Relaxed structures: amorphous Mg0.5Y0.5O1.07N0.12 on 4H-SiC

The learned potential PET-MAD made the insulator by melting and quenching. DFT then relaxed each cell, the stacks only partly.

A periodic stack with two interfaces, and hydrogen caps where the channel is cut (C120H24Mg25N7O64Si120Y25), relaxed in r2SCAN:
385
Lattice="9.2284 5.328 0 -9.2284 5.328 0 0 0 46.3516" pbc="T T T"
Si 4.604 2.673 0.029
Si -6.171 5.33 0.037
Si -3.072 5.331 0.034
Si -0.016 5.371 0.077
Si -1.566 7.985 0.057
C -3.077 1.787 0.561
C -0.008 1.761 0.61
C 3.066 1.779 0.621
C -7.7 4.449 0.625
C -1.543 4.449 0.649
C 1.512 4.424 0.596
C 7.681 4.441 0.614
C -4.622 4.452 0.621
C 4.6 4.46 0.563
C 0.012 7.141 0.634
C 3.07 7.112 0.585
C -3.098 7.099 0.662
Si -0.002 1.772 2.506
Si 3.072 1.778 2.516
Si -4.616 4.44 2.514
Si -1.54 4.438 2.527
Si 1.538 4.434 2.494
Si 4.613 4.449 2.471
Si 7.686 4.443 2.503
Si -3.082 7.104 2.531
Si 0.009 7.113 2.519
Si 3.076 7.101 2.481
Si 6.15 7.101 2.48
Si 1.536 9.765 2.513
C -1.538 0.888 3.142
C 1.538 0.888 3.142
C -6.152 3.552 3.142
C -3.076 3.552 3.142
C 0 3.552 3.142
C 3.076 3.552 3.142
C 6.152 3.552 3.142
C -4.614 6.216 3.142
C -1.538 6.216 3.142
C 1.538 6.216 3.142
C 4.614 6.216 3.142
C 0 8.88 3.142
Si -1.538 0.888 5.036
Si 1.538 0.888 5.036
Si -6.152 3.552 5.036
Si -3.076 3.552 5.036
Si 0 3.552 5.036
Si 3.076 3.552 5.036
Si 6.152 3.552 5.036
Si -4.614 6.216 5.036
Si -1.538 6.216 5.036
Si 1.538 6.216 5.036
Si 4.614 6.216 5.036
Si 0 8.88 5.036
C -3.076 1.776 5.666
C 0 1.776 5.666
C 3.076 1.776 5.666
C -7.69 4.44 5.666
C -4.614 4.44 5.666
C -1.538 4.44 5.666
C 1.538 4.44 5.666
C 4.614 4.44 5.666
C 7.69 4.44 5.666
C -3.076 7.104 5.666
C 0 7.104 5.666
C 3.076 7.104 5.666
Si -3.076 1.776 7.554
Si 0 1.776 7.554
Si 3.076 1.776 7.554
Si -7.69 4.44 7.554
Si -4.614 4.44 7.554
Si -1.538 4.44 7.554
Si 1.538 4.44 7.554
Si 4.614 4.44 7.554
Si 7.69 4.44 7.554
Si -3.076 7.104 7.554
Si 0 7.104 7.554
Si 3.076 7.104 7.554
C 0 0 8.178
C -4.614 2.664 8.178
C -1.538 2.664 8.178
C 1.538 2.664 8.178
C 4.614 2.664 8.178
C -6.152 5.328 8.178
C -3.076 5.328 8.178
C 0 5.328 8.178
C 3.076 5.328 8.178
C 6.152 5.328 8.178
C -1.538 7.992 8.178
C 1.538 7.992 8.178
Si 0 0 10.071
Si -4.614 2.664 10.071
Si -1.538 2.664 10.071
Si 1.538 2.664 10.071
Si 4.614 2.664 10.071
Si -6.152 5.328 10.071
Si -3.076 5.328 10.071
Si 0 5.328 10.071
Si 3.076 5.328 10.071
Si 6.152 5.328 10.071
Si -1.538 7.992 10.071
Si 1.538 7.992 10.071
C -3.076 1.776 10.702
C 0 1.776 10.702
C 3.076 1.776 10.702
C -7.69 4.44 10.702
C -4.614 4.44 10.702
C -1.538 4.44 10.702
C 1.538 4.44 10.702
C 4.614 4.44 10.702
C 7.69 4.44 10.702
C -3.076 7.104 10.702
C 0 7.104 10.702
C 3.076 7.104 10.702
H -3.076 1.776 11.772
H 0 1.776 11.772
H 3.076 1.776 11.772
H -7.69 4.44 11.772
H -4.614 4.44 11.772
H -1.538 4.44 11.772
H 1.538 4.44 11.772
H 4.614 4.44 11.772
H 7.69 4.44 11.772
H -3.076 7.104 11.772
H 0 7.104 11.772
H 3.076 7.104 11.772
H -3.076 1.776 15.632
H 0 1.776 15.632
H 3.076 1.776 15.632
H -7.69 4.44 15.632
H -4.614 4.44 15.632
H -1.538 4.44 15.632
H 1.538 4.44 15.632
H 4.614 4.44 15.632
H 7.69 4.44 15.632
H -3.076 7.104 15.632
H 0 7.104 15.632
H 3.076 7.104 15.632
C -3.076 1.776 16.702
C 0 1.776 16.702
C 3.076 1.776 16.702
C -7.69 4.44 16.702
C -4.614 4.44 16.702
C -1.538 4.44 16.702
C 1.538 4.44 16.702
C 4.614 4.44 16.702
C 7.69 4.44 16.702
C -3.076 7.104 16.702
C 0 7.104 16.702
C 3.076 7.104 16.702
Si 0 0 17.333
Si -4.614 2.664 17.333
Si -1.538 2.664 17.333
Si 1.538 2.664 17.333
Si 4.614 2.664 17.333
Si -6.152 5.328 17.333
Si -3.076 5.328 17.333
Si 0 5.328 17.333
Si 3.076 5.328 17.333
Si 6.152 5.328 17.333
Si -1.538 7.992 17.333
Si 1.538 7.992 17.333
C 0 0 19.227
C -4.614 2.664 19.227
C -1.538 2.664 19.227
C 1.538 2.664 19.227
C 4.614 2.664 19.227
C -6.152 5.328 19.227
C -3.076 5.328 19.227
C 0 5.328 19.227
C 3.076 5.328 19.227
C 6.152 5.328 19.227
C -1.538 7.992 19.227
C 1.538 7.992 19.227
Si -3.076 1.776 19.85
Si 0 1.776 19.85
Si 3.076 1.776 19.85
Si -7.69 4.44 19.85
Si -4.614 4.44 19.85
Si -1.538 4.44 19.85
Si 1.538 4.44 19.85
Si 4.614 4.44 19.85
Si 7.69 4.44 19.85
Si -3.076 7.104 19.85
Si 0 7.104 19.85
Si 3.076 7.104 19.85
C -3.076 1.776 21.738
C 0 1.776 21.738
C 3.076 1.776 21.738
C -7.69 4.44 21.738
C -4.614 4.44 21.738
C -1.538 4.44 21.738
C 1.538 4.44 21.738
C 4.614 4.44 21.738
C 7.69 4.44 21.738
C -3.076 7.104 21.738
C 0 7.104 21.738
C 3.076 7.104 21.738
Si -1.538 0.888 22.369
Si 1.538 0.888 22.369
Si -6.152 3.552 22.369
Si -3.076 3.552 22.369
Si 0 3.552 22.369
Si 3.076 3.552 22.369
Si 6.152 3.552 22.369
Si -4.614 6.216 22.369
Si -1.538 6.216 22.369
Si 1.538 6.216 22.369
Si 4.614 6.216 22.369
Si 0 8.88 22.369
C -1.538 0.888 24.262
C 1.538 0.888 24.262
C -6.152 3.552 24.262
C -3.076 3.552 24.262
C 0 3.552 24.262
C 3.076 3.552 24.262
C 6.152 3.552 24.262
C -4.614 6.216 24.262
C -1.538 6.216 24.262
C 1.538 6.216 24.262
C 4.614 6.216 24.262
C 0 8.88 24.262
Si -3.075 1.776 24.874
Si -0.001 1.773 24.887
Si -4.605 4.439 24.897
Si -1.534 4.44 24.898
Si 1.534 4.441 24.891
Si 4.615 4.439 24.884
Si -6.152 7.099 24.916
Si -3.07 7.103 24.894
Si 0.001 7.102 24.916
Si 3.076 7.099 24.892
Si -1.534 9.763 24.888
Si 1.535 9.763 24.894
C -3.07 1.772 26.748
C -0.003 1.769 26.78
C -4.579 4.429 26.79
C -1.521 4.439 26.803
C 1.531 4.437 26.788
C 4.624 4.435 26.775
C -6.146 7.09 26.848
C -3.052 7.103 26.796
C 0.008 7.097 26.845
C 3.08 7.081 26.791
C 1.529 9.749 26.777
C -1.529 9.761 26.778
Si -1.548 2.652 27.393
Si 1.515 2.669 27.397
Si -3.042 5.338 27.417
Si 3.074 5.291 27.399
Si 6.171 5.337 27.364
Si -4.576 7.993 27.397
Si 1.565 7.987 27.431
Si 4.626 7.967 27.378
Si 0.002 10.65 27.4
Si -6.148 5.248 27.457
Si 0.009 5.314 27.467
Si -1.531 8.005 27.453
O -1.594 2.641 29.035
O 6.194 5.378 28.998
O 4.631 7.912 29.03
O 1.423 2.715 29.058
N -6.141 5.066 29.127
O 3.068 5.207 29.057
O -0.009 5.279 29.143
O 9.192 5.346 29.058
O -2.964 5.372 29.099
O 1.645 7.97 29.094
O -4.485 8.052 29.056
O -1.535 8.071 29.12
Mg -4.449 4.365 29.922
Mg 4.757 4.478 30.053
Mg 3.178 6.926 30.092
Y -6.151 6.951 30.119
Mg -0.123 1.801 30.235
Mg -1.573 4.291 30.164
Mg -7.814 4.542 30.203
Mg 7.671 4.71 30.203
Mg 6.089 7.069 30.227
Y 0.038 7.212 30.498
Y 1.603 4.312 30.774
Y -3.034 7.089 30.854
O 4.601 6.131 31.159
O 1.403 1.03 31.284
O -3.247 3.516 31.292
O -1.58 1.055 31.363
O -0.256 3.519 31.41
O 6.385 3.85 31.363
O 1.784 6.312 31.507
O 3.517 3.387 31.6
O -4.752 5.856 31.573
N 0.477 8.987 31.857
N -1.362 6.585 32.206
Mg -4.577 4.112 32.699
Y -1.771 2.635 32.885
Y 5.004 4.927 32.907
Mg -1.465 8.731 32.878
Mg -5.182 7.269 32.997
Y -8.183 5.661 33.297
Y 1.306 7.445 33.344
O 3.288 8.301 33.693
N -3.458 8.078 33.882
O 6.222 6.447 34.016
O -3.404 4.405 34.197
O -6.259 6.233 34.176
O -0.169 1.955 34.316
Y -2.161 6.231 34.405
O -0.251 9.622 34.588
O 3.855 5.102 34.753
Mg -5.099 5.077 35.3
O 0.028 6.915 35.301
Y 4.407 7.121 35.372
Y 7.617 5.777 35.608
Y 4.744 3.189 35.844
Mg 0.634 2.962 35.882
Mg 0.707 8.695 36.106
O -3.913 6.326 36.393
O -0.694 4.195 36.629
N -6.509 4.269 36.591
O -3.006 1.855 36.728
O 2.504 3.112 36.794
O 6.256 4.4 36.761
O -0.003 1.361 37.168
O 3.562 6.58 37.381
Y -6.995 6.271 37.551
Y -0.359 6.09 37.656
Mg 2.767 4.839 37.891
Y -1.606 2.772 38.026
Mg 5.524 5.756 38.013
O 0.384 8.21 38.006
Mg -3.836 5.58 38.22
Y 2.795 8.432 38.405
O 1.151 5.18 38.899
O -4.26 3.757 39.132
O -2.014 5.609 39.16
O -5.222 6.67 39.153
O 4.249 4.779 39.294
O -7.546 4.996 39.279
O 7.027 6.077 39.328
Y -0.536 9.827 39.403
O -2.039 8.434 39.991
Y 5.084 3.008 40.206
O -1.034 3.111 40.171
Y 0.964 3.784 40.601
Mg -6.398 5.864 40.556
Y -2.966 4.17 40.813
Mg -1.43 6.828 40.842
Mg -1.534 1.459 41.041
Y 4.557 6.162 41.139
O 2.07 2.119 41.452
O 8.881 5.441 41.729
O -3.103 2.195 41.935
O -2.952 6.081 41.932
O 2.983 7.264 41.937
O 4.924 4.212 41.992
O -5.93 4.989 42.221
O 0.173 4.676 42.281
O -0.518 7.488 42.403
Y -7.808 6.116 43.236
Y 1.431 6.396 43.271
Y -1.387 9.473 43.351
Y -4.54 6.216 43.506
Mg 3.205 8.725 43.506
Mg -1.53 6.282 43.681
Mg -3.029 1.919 43.941
Mg 4.502 4.412 43.926
Mg 0.095 3.71 43.98
N 2.865 5.322 44.518
N 6.239 5.306 44.497
O 1.632 8.113 44.645
O 1.44 2.483 44.657
O -4.581 2.808 44.667
O -1.45 2.764 44.685
O -6.192 5.32 44.72
O -3.022 5.386 44.724
O -4.657 7.951 44.72
O 0.014 10.559 44.673
O -0.111 5.449 44.781
O -1.644 7.896 44.786
Si 3.019 5.338 46.197
Si 6.165 5.322 46.216
Si 1.53 2.635 46.327
Si -4.631 2.685 46.316
Si -1.524 2.682 46.346
Si 1.556 8.022 46.303
Si -0.014 10.636 46.341

A periodic stack with two interfaces, and hydrogen caps where the channel is cut (C120H24Mg25N7O64Si120Y25), relaxed in r2SCAN:
385
Lattice="9.2284 5.328 0 -9.2284 5.328 0 0 0 46.811" pbc="T T T"
Si -4.612 2.673 0.004
Si -0.029 5.319 0.03
Si 2.991 5.351 0.006
Si -1.479 7.968 0.048
Si 0.014 10.631 0.041
Si 1.538 7.989 0.109
C 0.021 1.762 0.621
C 3.065 1.776 0.589
C -4.621 4.446 0.609
C -1.555 4.417 0.61
C 1.508 4.434 0.632
C 4.579 4.457 0.553
C -3.084 7.114 0.561
C 6.169 7.093 0.561
C -1.545 9.754 0.606
C 0.009 7.081 0.686
C 3.084 7.103 0.651
C 1.542 9.763 0.67
Si 0.005 1.775 2.509
Si 3.074 1.777 2.495
Si -7.687 4.442 2.534
Si -4.614 4.441 2.504
Si -1.544 4.431 2.506
Si 1.533 4.436 2.518
Si 4.608 4.445 2.482
Si 7.685 4.439 2.505
Si -3.081 7.107 2.494
Si 0 7.099 2.547
Si 3.082 7.101 2.53
Si 6.158 7.098 2.482
C -1.538 0.888 3.142
C 1.538 0.888 3.142
C -6.152 3.552 3.142
C -3.076 3.552 3.142
C 0 3.552 3.142
C 3.076 3.552 3.142
C 6.152 3.552 3.142
C -4.614 6.216 3.142
C -1.538 6.216 3.142
C 1.538 6.216 3.142
C 4.614 6.216 3.142
C 0 8.88 3.142
Si -1.538 0.888 5.036
Si 1.538 0.888 5.036
Si -6.152 3.552 5.036
Si -3.076 3.552 5.036
Si 0 3.552 5.036
Si 3.076 3.552 5.036
Si 6.152 3.552 5.036
Si -4.614 6.216 5.036
Si -1.538 6.216 5.036
Si 1.538 6.216 5.036
Si 4.614 6.216 5.036
Si 0 8.88 5.036
C -3.076 1.776 5.666
C 0 1.776 5.666
C 3.076 1.776 5.666
C -7.69 4.44 5.666
C -4.614 4.44 5.666
C -1.538 4.44 5.666
C 1.538 4.44 5.666
C 4.614 4.44 5.666
C 7.69 4.44 5.666
C -3.076 7.104 5.666
C 0 7.104 5.666
C 3.076 7.104 5.666
Si -3.076 1.776 7.554
Si 0 1.776 7.554
Si 3.076 1.776 7.554
Si -7.69 4.44 7.554
Si -4.614 4.44 7.554
Si -1.538 4.44 7.554
Si 1.538 4.44 7.554
Si 4.614 4.44 7.554
Si 7.69 4.44 7.554
Si -3.076 7.104 7.554
Si 0 7.104 7.554
Si 3.076 7.104 7.554
C 0 0 8.178
C -4.614 2.664 8.178
C -1.538 2.664 8.178
C 1.538 2.664 8.178
C 4.614 2.664 8.178
C -6.152 5.328 8.178
C -3.076 5.328 8.178
C 0 5.328 8.178
C 3.076 5.328 8.178
C 6.152 5.328 8.178
C -1.538 7.992 8.178
C 1.538 7.992 8.178
Si 0 0 10.071
Si -4.614 2.664 10.071
Si -1.538 2.664 10.071
Si 1.538 2.664 10.071
Si 4.614 2.664 10.071
Si -6.152 5.328 10.071
Si -3.076 5.328 10.071
Si 0 5.328 10.071
Si 3.076 5.328 10.071
Si 6.152 5.328 10.071
Si -1.538 7.992 10.071
Si 1.538 7.992 10.071
C -3.076 1.776 10.702
C 0 1.776 10.702
C 3.076 1.776 10.702
C -7.69 4.44 10.702
C -4.614 4.44 10.702
C -1.538 4.44 10.702
C 1.538 4.44 10.702
C 4.614 4.44 10.702
C 7.69 4.44 10.702
C -3.076 7.104 10.702
C 0 7.104 10.702
C 3.076 7.104 10.702
H -3.076 1.776 11.772
H 0 1.776 11.772
H 3.076 1.776 11.772
H -7.69 4.44 11.772
H -4.614 4.44 11.772
H -1.538 4.44 11.772
H 1.538 4.44 11.772
H 4.614 4.44 11.772
H 7.69 4.44 11.772
H -3.076 7.104 11.772
H 0 7.104 11.772
H 3.076 7.104 11.772
H -3.076 1.776 15.632
H 0 1.776 15.632
H 3.076 1.776 15.632
H -7.69 4.44 15.632
H -4.614 4.44 15.632
H -1.538 4.44 15.632
H 1.538 4.44 15.632
H 4.614 4.44 15.632
H 7.69 4.44 15.632
H -3.076 7.104 15.632
H 0 7.104 15.632
H 3.076 7.104 15.632
C -3.076 1.776 16.702
C 0 1.776 16.702
C 3.076 1.776 16.702
C -7.69 4.44 16.702
C -4.614 4.44 16.702
C -1.538 4.44 16.702
C 1.538 4.44 16.702
C 4.614 4.44 16.702
C 7.69 4.44 16.702
C -3.076 7.104 16.702
C 0 7.104 16.702
C 3.076 7.104 16.702
Si 0 0 17.333
Si -4.614 2.664 17.333
Si -1.538 2.664 17.333
Si 1.538 2.664 17.333
Si 4.614 2.664 17.333
Si -6.152 5.328 17.333
Si -3.076 5.328 17.333
Si 0 5.328 17.333
Si 3.076 5.328 17.333
Si 6.152 5.328 17.333
Si -1.538 7.992 17.333
Si 1.538 7.992 17.333
C 0 0 19.227
C -4.614 2.664 19.227
C -1.538 2.664 19.227
C 1.538 2.664 19.227
C 4.614 2.664 19.227
C -6.152 5.328 19.227
C -3.076 5.328 19.227
C 0 5.328 19.227
C 3.076 5.328 19.227
C 6.152 5.328 19.227
C -1.538 7.992 19.227
C 1.538 7.992 19.227
Si -3.076 1.776 19.85
Si 0 1.776 19.85
Si 3.076 1.776 19.85
Si -7.69 4.44 19.85
Si -4.614 4.44 19.85
Si -1.538 4.44 19.85
Si 1.538 4.44 19.85
Si 4.614 4.44 19.85
Si 7.69 4.44 19.85
Si -3.076 7.104 19.85
Si 0 7.104 19.85
Si 3.076 7.104 19.85
C -3.076 1.776 21.738
C 0 1.776 21.738
C 3.076 1.776 21.738
C -7.69 4.44 21.738
C -4.614 4.44 21.738
C -1.538 4.44 21.738
C 1.538 4.44 21.738
C 4.614 4.44 21.738
C 7.69 4.44 21.738
C -3.076 7.104 21.738
C 0 7.104 21.738
C 3.076 7.104 21.738
Si -1.538 0.888 22.369
Si 1.538 0.888 22.369
Si -6.152 3.552 22.369
Si -3.076 3.552 22.369
Si 0 3.552 22.369
Si 3.076 3.552 22.369
Si 6.152 3.552 22.369
Si -4.614 6.216 22.369
Si -1.538 6.216 22.369
Si 1.538 6.216 22.369
Si 4.614 6.216 22.369
Si 0 8.88 22.369
C -1.538 0.888 24.262
C 1.538 0.888 24.262
C -6.152 3.552 24.262
C -3.076 3.552 24.262
C 0 3.552 24.262
C 3.076 3.552 24.262
C 6.152 3.552 24.262
C -4.614 6.216 24.262
C -1.538 6.216 24.262
C 1.538 6.216 24.262
C 4.614 6.216 24.262
C 0 8.88 24.262
Si -3.074 1.778 24.905
Si 0.001 1.778 24.926
Si 3.071 1.791 24.89
Si -4.611 4.448 24.862
Si -1.529 4.435 24.921
Si 1.54 4.446 24.946
Si 4.608 4.436 24.894
Si -3.072 7.103 24.875
Si -0.004 7.091 24.896
Si 3.077 7.093 24.885
Si -1.532 9.765 24.873
Si 1.532 9.768 24.886
C -4.608 4.477 26.731
C -3.052 7.096 26.743
C -1.52 9.761 26.744
C -3.083 1.78 26.818
C 3.067 1.819 26.772
C -1.523 4.425 26.843
C 4.618 4.421 26.77
C -0.008 7.081 26.794
C 3.08 7.094 26.761
C 1.528 9.768 26.783
C 0 1.781 26.852
C 1.546 4.463 26.898
Si -4.646 2.709 27.327
Si 6.161 5.285 27.333
Si -6.151 5.378 27.303
Si 1.538 7.96 27.341
Si -3.063 5.337 27.37
Si 9.204 5.329 27.431
Si -4.572 7.967 27.397
Si -1.537 7.993 27.379
Si -1.544 2.652 27.531
Si 1.536 2.676 27.505
Si -0.014 5.333 27.527
Si 3.143 5.342 27.53
O -6.205 5.425 28.933
O -4.726 2.869 28.958
O 6.249 5.173 28.954
O -3.068 5.362 29.026
O -4.492 7.855 29.014
O 1.517 7.944 28.986
O -1.547 8.018 29.024
O -0.042 10.542 29.104
O -1.538 2.622 29.172
O 1.535 2.726 29.18
O -0.084 5.405 29.255
N 3.314 5.403 29.261
Mg 1.594 9.729 29.61
Mg 7.641 4.417 30.031
Y 5.326 6.643 30.17
Y 3.373 3.42 30.326
Y -4.73 4.651 30.283
Y 1.666 6.339 30.439
Y -1.942 6.488 30.481
Y -0.081 3.191 30.769
O -6.885 4.215 31.407
O -3.487 3.232 31.491
O 1.738 4.357 31.562
O 6.99 5.7 31.609
O -1.07 8.429 31.746
O -3.952 6.072 31.784
O 4.122 6.544 32.126
O 0.573 1.67 32.441
O 4.384 3.644 32.464
Y 0.47 10.164 32.497
N -1.042 5.058 32.557
O 1.501 6.995 32.662
Mg -3.01 4.636 32.781
Mg 5.957 7.122 32.81
Y 6.519 4.141 33.088
Mg -0.397 6.993 33.151
Y 3.146 8.399 33.181
Y 2.885 5.15 33.276
Mg -4.642 7.196 33.255
O -2.831 7.433 33.978
Mg 1.455 1.527 34.219
O -3.926 3.442 34.158
N -7.242 4.713 34.366
O 6.115 5.977 34.385
O -0.823 9.705 34.392
Y -0.374 4.18 34.549
O -5.913 7.213 34.774
O 3.21 6.857 35.053
O 1.733 4.364 35.177
O -0.141 2.132 35.318
Mg 7.823 5.987 35.286
O 0.067 6.973 35.298
Mg 0.649 8.944 35.468
Y -2.111 6.897 35.833
Y 5.145 7.368 35.789
Y -5.911 5.419 36.099
Mg 1.72 6.113 36.143
Mg 2.855 3.093 36.268
O -1.634 4.665 36.295
O -3.949 6.301 36.916
O -2.153 1.262 37.09
O 1.91 1.546 37.322
O -4.755 3.59 37.312
O 4.084 3.797 37.528
O -1.842 8.309 37.535
O 1.161 9.227 37.454
Y -0.302 2.504 37.64
Y -2.947 4.69 38.102
N 1.695 6.282 38.219
Mg 0.029 7.647 38.151
Mg -3.879 7.837 38.239
Y 7.261 4.931 38.567
Mg -7.814 5.488 38.648
Y 2.924 8.128 38.656
O -1.034 4.018 39.032
Y 3.367 4.951 39.248
O -0.265 0.894 39.319
O -3.549 6.272 39.63
O -6.545 4.622 39.894
N 5.777 4.155 39.985
O 4.157 6.944 40.03
O -0.53 7.485 39.989
Y 0.198 5.378 40.399
Mg -4.901 5.438 40.734
Y -2.436 7.673 40.928
N 2.141 4.486 41.018
Mg 5.381 5.752 41.24
Mg -0.586 1.315 41.362
Mg 2.128 2.625 41.559
Mg -7.214 4.78 41.787
Mg 3.831 7.889 41.757
O -2.385 1.434 41.863
O -6.045 6.45 41.956
O -4.455 4.226 42.195
O -8.962 5.226 42.431
O 0.43 2.626 42.507
O -0.42 5.738 42.495
O 2.152 8.349 42.67
O 4.278 6.303 42.899
O -2.915 7.309 42.986
Y 1.008 4.476 43.627
Y -4.736 5.877 43.756
Y -3.003 1.936 43.866
Y 0.306 8.895 43.858
Mg -1.563 6.106 44.078
Mg 0.31 1.499 44.151
Mg 2.999 7.34 44.238
Mg 4.309 4.827 44.255
Mg -2.909 8.596 44.437
N 6.138 5.228 44.942
O -1.337 2.537 45.114
O 1.484 2.765 45.121
O 4.544 2.761 45.065
O -3.064 5.347 45.125
O 2.771 5.444 45.133
O -6.201 5.327 45.154
O -0.125 5.356 45.212
O -1.322 7.891 45.175
O 4.573 7.99 45.173
O 0.078 10.565 45.218
O 1.539 7.963 45.298
Si 6.157 5.312 46.673
Si -1.491 2.638 46.764
Si 1.534 2.675 46.764
Si 4.565 2.677 46.757
Si -6.177 5.316 46.78
Si -3.082 5.309 46.78
